Relaxed surfaces of La3AlC3 (Pmma)

Miller indices refer to the conventional cell with roughly a = 7.5 Å, b = 3.8 Å, c = 10.3 Å. A slab's termination, or an adsorbate's site, needn't be the most stable one. Unless it was free, the lattice is the bulk crystal's, which may come from another functional.

A (210) slab with C4La10 beyond the crystal's formula (6 Al, 22 C and 28 La atoms), relaxed in r2SCAN+rVV10:
56
Lattice="10.3745 0 0 0 10.8278 0 0 0 26.5729" pbc="T T F"
La 7.171 9.376 7.914
C 0.502 9.462 7.916
La 10.154 1.079 8.014
C 9.514 9.423 7.991
La 10.339 6.98 8.064
La 2.95 9.481 8.09
La 6.919 4.217 8.233
C 0.612 1.374 10.502
C 7.286 4.076 10.512
C 3.039 9.443 10.499
Al 5.083 9.574 10.522
C 9.649 1.322 10.574
La 3.097 1.366 10.594
La 7.176 1.438 10.559
La 9.963 4.037 10.633
C 0.707 6.673 10.623
C 9.745 6.736 10.618
La 3.185 6.869 10.565
La 0.308 9.444 10.671
Al 5.272 4.09 10.838
La 7.247 6.744 10.769
La 0.336 1.382 13.237
C 3.041 1.378 13.186
Al 5.071 1.458 13.195
La 3.198 9.588 13.207
La 3.134 4.034 13.281
C 0.658 4.1 13.273
La 7.24 4.12 13.291
C 9.717 4.053 13.3
La 10.039 6.771 13.336
C 0.656 9.48 13.322
C 9.719 9.501 13.251
Al 5.303 6.695 13.377
C 7.334 6.776 13.387
La 7.177 9.393 13.366
Al 5.102 4.064 15.735
La 3.128 1.41 15.804
La 0.411 4.117 15.94
La 10.067 9.538 15.901
La 7.189 1.284 16.008
C 0.629 1.418 15.955
C 9.667 1.481 15.95
La 3.199 6.715 16.014
C 0.726 6.832 15.998
La 7.278 6.788 15.979
C 3.088 4.078 16.061
C 9.762 6.779 16.07
Al 5.292 9.407 16.051
C 7.335 9.538 16.074
La 3.455 3.937 18.34
La 0.035 1.173 18.509
La 7.424 9.501 18.483
La 0.221 7.075 18.559
C 0.861 9.558 18.582
C 9.872 9.52 18.657
La 3.204 9.605 18.658

A (210) slab with C6La10 beyond the crystal's formula (6 Al, 24 C and 28 La atoms), relaxed in r2SCAN+rVV10:
58
Lattice="10.3745 0 0 0 10.8278 0 0 0 26.5729" pbc="T T F"
La 7.12 10.074 7.78
C 0.486 9.545 7.911
C 9.511 9.536 7.894
La 10.276 7.063 7.998
La 10.079 1.231 8.07
La 6.929 3.703 8.079
La 2.929 9.347 8.102
C 7.647 1.479 8.24
C 7.301 4.044 10.514
C 9.704 6.775 10.497
C 3.032 9.455 10.512
C 0.739 1.425 10.594
La 9.954 4.07 10.642
C 0.669 6.719 10.555
La 7.237 6.745 10.604
La 3.124 6.814 10.572
Al 5.07 9.435 10.566
La 3.218 1.332 10.686
C 9.798 1.324 10.702
La 7.316 1.414 10.743
La 0.363 9.476 10.66
Al 5.308 4.124 10.817
Al 5.307 6.727 13.161
La 9.99 6.777 13.233
La 3.198 9.576 13.237
La 0.384 1.377 13.34
C 3.052 1.366 13.307
La 3.152 3.997 13.296
C 0.659 4.102 13.289
C 9.715 4.051 13.284
La 7.223 4.156 13.277
C 7.323 6.788 13.265
La 7.176 9.406 13.336
C 0.654 9.473 13.32
C 9.72 9.509 13.252
Al 5.068 1.427 13.412
Al 5.067 4.03 15.756
La 3.058 6.74 15.83
La 0.42 4.084 15.931
C 0.576 6.829 15.871
La 7.156 6.822 15.887
La 10.011 9.505 15.913
La 7.25 1.339 16.001
La 3.138 1.409 15.969
C 9.706 1.435 16.018
C 9.635 6.729 15.979
Al 5.304 9.546 16.007
C 0.67 1.378 16.076
C 3.074 4.11 16.058
C 7.342 9.527 16.061
C 2.727 6.674 18.333
La 3.446 4.451 18.493
La 0.295 6.923 18.502
La 7.445 9.634 18.471
La 0.099 1.09 18.574
C 0.864 9.445 18.679
C 9.888 9.436 18.662
La 3.255 8.907 18.793

A (210) slab with Al2C2La12 beyond the crystal's formula (8 Al, 20 C and 30 La atoms), relaxed in r2SCAN+rVV10:
58
Lattice="10.3745 0 0 0 10.8278 0 0 0 29.1746" pbc="T T F"
La 6.807 1.531 8.231
La 0.103 4.035 8.201
La 3.532 6.697 8.256
C 7.275 1.297 10.469
C 9.719 4.085 10.528
C 3.068 6.801 10.501
La 7.103 9.57 10.549
La 9.905 1.44 10.589
C 0.737 3.972 10.595
La 3.173 4.08 10.551
La 7.264 4.124 10.65
La 3.12 9.506 10.628
La 0.452 6.606 10.657
Al 5.237 1.31 10.788
Al 5.102 6.966 10.803
C 3.021 9.479 13.113
Al 5.065 9.498 13.083
C 9.691 1.273 13.209
C 0.633 1.353 13.205
La 10.035 4.041 13.218
C 7.324 4.052 13.212
C 9.706 6.775 13.228
La 3.134 1.314 13.326
La 7.204 1.414 13.261
Al 5.303 4.017 13.269
C 0.66 6.762 13.264
La 3.162 6.867 13.303
La 0.321 9.466 13.293
La 7.205 6.708 13.395
La 7.241 4.122 15.849
La 3.17 9.556 15.78
Al 5.071 1.419 15.906
La 3.17 4.021 15.914
La 10.053 6.797 15.882
La 7.212 9.396 15.871
C 0.668 9.488 15.946
C 9.714 9.502 15.91
La 0.339 1.395 15.957
C 3.05 1.384 15.963
C 9.741 4.083 15.97
C 0.683 4.163 15.966
Al 5.31 6.765 16.091
C 7.354 6.785 16.061
Al 5.137 4.126 18.387
Al 5.273 9.298 18.372
La 3.11 1.312 18.525
La 7.254 6.758 18.547
La 9.922 9.658 18.517
C 0.656 1.351 18.647
La 7.202 1.356 18.624
C 9.637 1.464 18.58
La 0.469 3.996 18.586
La 3.272 6.694 18.625
C 3.1 4.139 18.705
C 7.307 9.462 18.673
La 3.567 3.905 20.943
La 6.842 9.567 20.918
La 10.271 1.401 20.974

A (210) slab with La6 beyond the crystal's formula (8 Al, 24 C and 30 La atoms), relaxed in r2SCAN+rVV10:
62
Lattice="10.3745 0 0 0 10.8278 0 0 0 31.7764" pbc="T T F"
La 6.802 1.198 8.303
C 7.299 1.223 10.503
La 7.222 9.341 10.467
C 9.637 9.384 10.539
C 0.612 9.459 10.509
La 9.922 1.066 10.551
La 0.045 6.944 10.626
La 3.066 9.449 10.622
La 6.919 3.895 10.752
Al 5.281 1.035 10.889
C 0.642 1.403 13.074
C 7.316 4.001 13.144
C 3.041 9.444 13.111
Al 5.067 9.61 13.113
C 9.704 1.321 13.178
La 3.118 1.393 13.24
La 9.949 4.041 13.239
C 0.699 6.701 13.198
C 9.733 6.76 13.157
La 3.18 6.866 13.215
La 0.372 9.461 13.238
La 7.244 1.323 13.315
La 7.232 6.685 13.306
Al 5.309 3.933 13.401
Al 5.052 1.453 15.828
La 3.208 9.612 15.804
La 0.344 1.38 15.892
C 3.027 1.39 15.873
La 3.146 4.036 15.887
C 0.659 4.099 15.883
La 7.229 4.117 15.89
C 9.715 4.055 15.893
Al 5.322 6.7 15.949
C 7.348 6.763 15.904
La 10.03 6.774 15.884
C 0.655 9.479 15.921
C 9.72 9.502 15.855
La 7.167 9.37 15.973
Al 5.065 4.22 18.375
La 3.143 1.469 18.471
La 0.426 4.113 18.537
La 3.13 6.831 18.461
La 7.256 6.761 18.536
La 10.002 9.52 18.539
La 7.194 1.288 18.561
C 0.642 1.394 18.619
C 9.675 1.453 18.578
C 3.058 4.152 18.632
C 0.671 6.833 18.598
C 9.732 6.75 18.702
Al 5.308 9.372 18.664
C 7.334 9.537 18.666
Al 5.094 7.119 20.887
La 3.456 4.259 21.024
La 10.329 1.209 21.151
La 0.452 7.088 21.225
La 7.309 9.533 21.155
C 0.738 9.597 21.237
C 3.075 6.93 21.273
C 9.763 9.523 21.267
La 3.152 9.641 21.309
La 3.573 6.956 23.473

A (210) slab with C10La16 beyond the crystal's formula (4 Al, 22 C and 28 La atoms), relaxed in r2SCAN+rVV10:
54
Lattice="10.3745 0 0 0 10.8278 0 0 0 26.5729" pbc="T T F"
C 0.58 9.543 7.909
La 10.157 1.144 8.047
La 7.232 9.526 8.027
C 9.587 9.501 7.976
La 0.006 7.07 8.062
La 3.019 9.536 8.128
La 6.632 4.286 8.447
C 0.616 1.409 10.54
C 7.483 4.14 10.513
C 3.059 9.507 10.545
C 9.651 1.362 10.621
La 7.205 1.578 10.574
La 10.065 4.1 10.637
C 0.746 6.763 10.622
C 9.78 6.815 10.596
La 3.198 6.947 10.583
La 3.091 1.384 10.672
La 7.312 6.809 10.735
La 0.318 9.5 10.669
Al 5.098 9.647 10.656
La 7.205 4.17 13.098
Al 5.086 1.234 13.198
C 3.057 1.4 13.248
C 9.725 9.503 13.235
La 0.308 1.39 13.261
C 0.663 4.102 13.306
C 9.712 4.052 13.267
C 7.317 6.753 13.325
La 10.067 6.763 13.312
La 7.221 9.435 13.31
C 0.649 9.478 13.338
La 3.154 9.547 13.263
Al 5.289 6.92 13.375
La 3.169 3.984 13.475
La 3.063 1.345 15.838
La 0.309 4.053 15.936
La 7.284 6.769 15.901
Al 5.277 9.335 15.917
La 10.056 9.482 15.904
La 7.176 1.207 15.99
C 0.594 1.339 15.977
C 9.628 1.39 15.951
La 3.169 6.576 15.999
C 9.758 6.745 16.032
C 0.723 6.792 15.952
C 7.316 9.474 16.028
C 2.892 4.013 16.06
La 3.742 3.868 18.126
La 7.356 9.446 18.445
La 10.369 1.084 18.511
La 0.218 7.009 18.526
La 3.143 9.456 18.545
C 0.787 9.48 18.597
C 9.795 9.438 18.664

A (210) slab with C10La14 beyond the crystal's formula (6 Al, 28 C and 32 La atoms), relaxed in r2SCAN+rVV10:
66
Lattice="10.3745 0 0 0 10.8278 0 0 0 31.7764" pbc="T T F"
La 5.355 1.481 9.673
C 7.493 1.359 10.547
La 10.103 1.356 10.53
C 9.869 4.103 10.474
C 0.678 9.474 10.456
C 9.748 9.459 10.467
C 0.801 4.081 10.553
La 7.347 4.076 10.623
La 3.235 4.516 10.574
La 0.097 6.774 10.622
La 7.275 9.655 10.576
La 3.168 9.206 10.698
La 7.203 1.453 13.137
Al 5.296 4.036 13.116
C 9.709 6.786 13.148
La 3.137 1.317 13.176
C 9.705 1.332 13.186
C 0.639 1.367 13.153
C 7.33 4.104 13.152
La 10.023 4.072 13.242
C 0.663 6.761 13.229
C 3.042 9.442 13.154
La 0.355 9.468 13.222
Al 5.071 9.585 13.25
La 7.203 6.737 13.319
La 3.153 6.876 13.392
Al 5.049 1.324 15.746
La 7.184 4.157 15.847
La 0.352 1.37 15.902
C 3.031 1.384 15.852
La 3.191 3.997 15.93
C 9.717 4.041 15.918
C 0.657 4.113 15.858
C 7.343 6.769 15.925
La 10.023 6.783 15.875
La 7.203 9.397 15.911
C 0.655 9.465 15.924
C 9.719 9.516 15.852
La 3.171 9.585 15.866
Al 5.325 6.83 16.03
La 7.222 1.277 18.384
La 3.171 1.417 18.458
C 9.711 1.393 18.547
La 0.352 4.082 18.535
Al 5.304 9.397 18.527
C 0.665 1.368 18.628
C 3.044 4.05 18.625
La 3.172 6.701 18.64
C 0.67 6.822 18.591
La 7.237 6.837 18.601
C 9.735 6.787 18.624
C 7.333 9.54 18.623
La 10.019 9.513 18.555
Al 5.079 4.118 18.661
La 7.207 9.775 21.078
La 10.278 1.38 21.155
La 7.139 3.638 21.202
La 3.027 4.078 21.154
C 9.574 4.072 21.223
La 0.271 6.798 21.246
C 2.881 6.794 21.23
La 3.1 9.326 21.201
C 0.506 4.051 21.303
C 0.627 9.523 21.309
C 9.696 9.507 21.321
La 5.019 6.672 22.103

A (210) slab (8 Al, 24 C and 24 La atoms), relaxed in r2SCAN+rVV10:
56
Lattice="10.3745 0 0 0 10.8278 0 0 0 23.8659" pbc="T T F"
C 0.698 3.934 7.866
C 9.781 4.05 7.854
La 3.202 4.231 7.902
C 9.676 9.348 7.866
C 0.593 9.464 7.854
La 7.172 9.645 7.902
La 9.978 1.285 7.971
La 7.245 3.915 7.976
La 0.396 6.699 7.971
La 3.129 9.329 7.976
C 7.404 1.302 8.08
Al 5.393 1.362 8.092
C 2.97 6.716 8.08
Al 4.982 6.776 8.092
C 0.712 1.37 10.516
Al 5.321 4.014 10.529
C 9.663 6.784 10.516
Al 5.054 9.428 10.529
La 3.221 1.281 10.636
C 9.769 1.331 10.583
C 7.345 4.038 10.556
La 9.979 4.057 10.631
C 0.606 6.745 10.583
La 7.153 6.695 10.636
La 0.395 9.471 10.631
C 3.029 9.452 10.556
La 7.267 1.411 10.693
La 3.107 6.825 10.693
La 0.395 1.379 13.235
La 3.107 4.025 13.173
La 7.153 4.155 13.23
La 9.979 6.792 13.235
La 7.267 9.439 13.173
La 3.221 9.569 13.23
C 3.029 1.397 13.31
Al 5.054 1.421 13.337
C 0.606 4.104 13.283
C 9.663 4.066 13.35
Al 5.321 6.835 13.337
C 7.345 6.811 13.31
C 0.712 9.48 13.35
C 9.769 9.518 13.283
C 2.97 4.133 15.786
Al 4.982 4.073 15.774
Al 5.393 9.487 15.774
C 7.404 9.547 15.786
La 3.129 1.521 15.89
La 0.396 4.151 15.895
La 7.245 6.935 15.89
La 9.978 9.564 15.895
La 7.172 1.205 15.964
C 0.593 1.386 16.012
C 9.676 1.501 16
La 3.202 6.619 15.964
C 9.781 6.8 16.012
C 0.698 6.915 16

A (210) slab with C6La6 beyond the crystal's formula (6 Al, 24 C and 24 La atoms), relaxed in r2SCAN+rVV10:
54
Lattice="10.3745 0 0 0 10.8278 0 0 0 23.8659" pbc="T T F"
La 3.239 4.517 7.803
C 0.669 9.529 7.814
C 9.749 9.459 7.816
C 0.751 3.986 7.883
C 9.833 4.06 7.897
La 3.183 9.131 7.909
La 7.259 9.718 7.881
La 10.035 1.34 7.957
La 7.294 3.892 8.047
La 0.225 6.757 8
C 7.458 1.319 8.097
Al 5.433 1.354 8.137
C 2.656 6.743 8.146
C 0.73 1.392 10.492
Al 5.329 3.969 10.549
C 3.065 9.462 10.488
Al 5.093 9.557 10.486
La 3.217 1.313 10.559
C 9.789 1.349 10.558
C 7.348 4.059 10.579
La 3.098 6.84 10.594
C 9.636 6.817 10.577
La 0.403 9.49 10.586
La 7.306 1.409 10.734
La 9.975 4.074 10.667
La 7.134 6.695 10.719
C 0.577 6.763 10.663
La 3.068 4.027 13.132
La 3.24 9.569 13.147
La 0.399 1.362 13.199
C 9.797 9.501 13.203
C 3.026 1.377 13.287
Al 5.046 1.466 13.316
C 0.586 4.087 13.308
La 7.157 4.123 13.307
La 9.972 6.773 13.28
C 0.739 9.447 13.289
La 7.277 9.424 13.272
C 9.644 4.044 13.374
Al 5.281 6.706 13.38
C 7.31 6.802 13.378
Al 4.942 4.081 15.729
C 7.719 9.52 15.72
La 3.08 1.544 15.819
C 2.916 4.117 15.769
La 0.339 4.096 15.909
La 10.15 9.506 15.866
C 0.542 1.376 15.969
C 9.623 1.45 15.983
La 3.115 6.545 15.985
C 0.625 6.805 16.05
La 7.191 7.133 15.957
La 7.136 0.919 16.062
C 9.706 6.735 16.052

A (210) slab with Al3CLa13 beyond the crystal's formula (16 Al, 40 C and 52 La atoms), relaxed in r2SCAN+rVV10:
108
Lattice="10.8278 0 0 0 20.7489 0 0 0 29.0695" pbc="T T F"
La 9.628 3.803 8.224
La 4.214 6.572 8.224
C 9.445 3.091 10.386
C 4.031 7.284 10.386
C 6.625 0.795 10.52
La 6.791 3.305 10.483
La 1.377 7.069 10.483
C 1.211 9.579 10.52
C 1.336 10.896 10.489
La 1.253 13.425 10.526
La 7.049 13.53 10.479
La 1.635 17.594 10.479
La 6.667 17.698 10.526
C 6.75 20.228 10.489
La 9.257 0.471 10.587
La 3.843 9.904 10.587
La 9.546 10.733 10.564
C 9.424 13.34 10.642
C 4.01 17.783 10.642
La 4.132 20.39 10.564
La 1.324 3.204 10.704
La 6.738 7.171 10.704
Al 9.511 15.372 10.672
Al 4.097 15.752 10.672
Al 9.515 5.129 10.818
Al 4.101 5.245 10.818
Al 1.369 15.436 13.006
Al 6.783 15.688 13.006
C 4.034 0.724 13.112
C 9.448 9.651 13.112
C 4.068 11.022 13.089
C 9.457 10.975 13.138
C 1.371 13.407 13.079
C 6.784 17.716 13.079
C 4.043 20.149 13.138
C 9.482 20.101 13.089
C 9.438 0.68 13.203
C 1.292 3.037 13.2
Al 1.268 5.074 13.211
Al 6.682 5.301 13.211
C 6.706 7.338 13.2
C 4.025 9.694 13.203
La 4.039 13.53 13.184
La 9.575 13.474 13.245
La 4.161 17.649 13.245
La 9.453 17.594 13.184
La 1.322 0.385 13.266
La 9.489 3.163 13.296
La 4.075 7.212 13.296
La 6.736 9.99 13.266
La 1.353 10.719 13.252
La 6.767 20.404 13.252
La 3.953 3.213 13.364
La 9.367 7.161 13.364
La 1.461 13.588 15.706
La 6.875 17.536 15.706
La 4.061 0.345 15.817
La 6.667 3.1 15.824
La 1.253 7.275 15.824
La 9.475 10.03 15.817
La 4.092 10.759 15.804
La 6.752 13.537 15.773
La 1.338 17.586 15.773
La 9.506 20.364 15.804
C 6.784 0.6 15.932
La 1.375 3.155 15.885
La 6.789 7.219 15.885
C 1.371 9.774 15.932
C 6.803 11.054 15.867
C 4.122 13.411 15.87
Al 4.146 15.448 15.858
Al 9.56 15.675 15.858
C 9.536 17.712 15.87
C 1.389 20.069 15.867
C 1.346 0.648 15.98
C 4.043 3.032 15.991
C 9.457 7.342 15.991
C 6.76 9.727 15.98
C 1.38 11.098 15.957
C 6.794 20.025 15.957
Al 4.045 5.061 16.063
Al 9.459 5.313 16.063
Al 6.727 15.504 18.252
Al 1.313 15.62 18.252
C 6.818 2.966 18.428
Al 6.731 4.997 18.397
Al 1.317 5.377 18.397
C 1.404 7.409 18.428
La 4.09 13.578 18.366
La 9.503 17.545 18.366
La 6.696 0.359 18.506
La 4.161 3.051 18.543
La 9.575 7.324 18.543
La 1.282 10.016 18.506
La 6.985 10.845 18.482
C 9.617 11.17 18.549
C 4.203 19.954 18.549
La 1.571 20.278 18.482
C 4.078 0.521 18.581
La 9.193 3.155 18.591
La 3.779 7.219 18.591
C 9.492 9.853 18.581
La 9.451 13.68 18.586
La 4.037 17.444 18.586
C 6.796 13.465 18.683
C 1.383 17.658 18.683
La 6.613 14.177 20.846
La 1.199 16.946 20.846

A (210) slab with C12La12 beyond the crystal's formula (6 Al, 30 C and 30 La atoms), relaxed in r2SCAN+rVV10:
66
Lattice="10.3745 0 0 0 10.8278 0 0 0 26.5729" pbc="T T F"
La 3.162 4.645 7.746
La 7.213 10.059 7.746
C 0.698 4.104 7.821
C 9.677 9.518 7.821
C 9.776 4.135 7.86
C 0.598 9.549 7.86
La 10.228 1.405 8.011
La 7.26 3.726 7.966
La 0.147 6.819 8.011
La 3.114 9.14 7.966
C 7.744 1.394 8.133
C 2.631 6.808 8.133
C 7.339 4.057 10.503
C 3.035 9.471 10.503
La 3.217 1.328 10.639
C 0.748 1.405 10.556
La 7.321 1.417 10.639
Al 5.31 4.096 10.604
La 9.977 4.092 10.627
La 7.157 6.742 10.639
La 3.054 6.831 10.639
C 9.626 6.819 10.556
La 0.397 9.506 10.627
Al 5.064 9.51 10.604
C 9.809 1.365 10.659
C 0.566 6.779 10.659
La 7.185 4.151 13.232
La 3.19 9.565 13.232
La 0.401 1.37 13.286
C 3.067 1.37 13.286
Al 5.071 1.37 13.286
La 3.19 4.003 13.341
C 9.719 4.036 13.304
C 0.655 4.118 13.269
Al 5.303 6.784 13.286
C 7.307 6.784 13.286
La 9.974 6.784 13.286
C 0.655 9.45 13.304
La 7.185 9.417 13.341
C 9.719 9.532 13.269
La 7.321 1.323 15.933
La 3.217 1.412 15.934
C 9.809 1.375 15.914
La 0.397 4.062 15.946
La 3.054 6.737 15.933
C 0.566 6.788 15.914
La 7.157 6.826 15.934
La 9.977 9.476 15.946
C 0.748 1.335 16.017
Al 5.064 4.058 15.969
C 9.626 6.748 16.017
Al 5.31 9.472 15.969
C 3.035 4.097 16.07
C 7.339 9.511 16.07
C 7.744 1.346 18.44
C 2.631 6.76 18.44
La 10.228 1.335 18.562
La 3.114 4.428 18.607
La 0.147 6.749 18.562
La 7.26 9.841 18.607
C 0.598 4.019 18.713
C 9.776 9.433 18.713
La 7.213 3.509 18.827
C 9.677 4.049 18.752
La 3.162 8.923 18.827
C 0.698 9.463 18.752
